Relaxed surfaces of Ti2NbGa (Cmcm)

Miller indices refer to the conventional cell with roughly a = 6.0 Å, b = 9.5 Å, c = 4.7 Å. A slab's termination, or an adsorbate's site, needn't be the most stable one. Unless it was free, the lattice is the bulk crystal's, which may come from another functional.

A (001) slab with O added as an adsorbate (Ga4Nb4OTi8), relaxed in r2SCAN with the first 8 atoms held:
17
Lattice="5.5647 0 0 -2.2889 5.0722 0 0 0 21.7392" pbc="T T F"
Ga -1.102 4.306 6.115
Ti -0.029 1.765 6.197
Nb 2.719 1.838 6.229
Ti 1.655 4.373 6.197
Ti 1.594 0.694 8.441
Nb 0.586 3.216 8.446
Ti 3.299 3.334 8.441
Ga 4.311 0.809 8.479
Ti -0.002 1.748 10.772
Nb 2.698 1.851 10.808
Ga -1.042 4.266 10.788
Ti 1.681 4.354 10.772
Ga 4.355 0.781 12.992
Nb 0.582 3.217 13.066
Ti 1.645 0.711 13.177
Ti 3.303 3.279 13.175
O -0.894 4.169 14.168
